Relaxed structures from a DFT study of gaseous IrFCl; name: chlorofluoroiridium

They can include metastable forms and fragments. An ion may have rearranged or come apart. Learned potentials proposed many of the starting structures.

The neutral form of IrFCl (1 Cl, 1 F and 1 Ir atoms, quartet), relaxed in ωB97X-D3(BJ):
3
pbc="F F F"
Ir -0.056 -0.077 -0.021
F -1.169 -1.517 -0.479
Cl 1.225 1.594 0.499

The cation of IrFCl (1 Cl, 1 F and 1 Ir atoms, charge +1, quintet), relaxed in ωB97X-D3(BJ):
3
pbc="F F F"
Ir -0.067 -0.029 -0.071
F -1.289 -0.54 -1.336
Cl 1.356 0.569 1.407

The anion of IrFCl (1 Cl, 1 F and 1 Ir atoms, charge -1, triplet), relaxed in ωB97X-D3(BJ):
3
pbc="F F F"
Ir -0.062 -0.081 -0.024
F -1.207 -1.579 -0.456
Cl 1.269 1.66 0.48
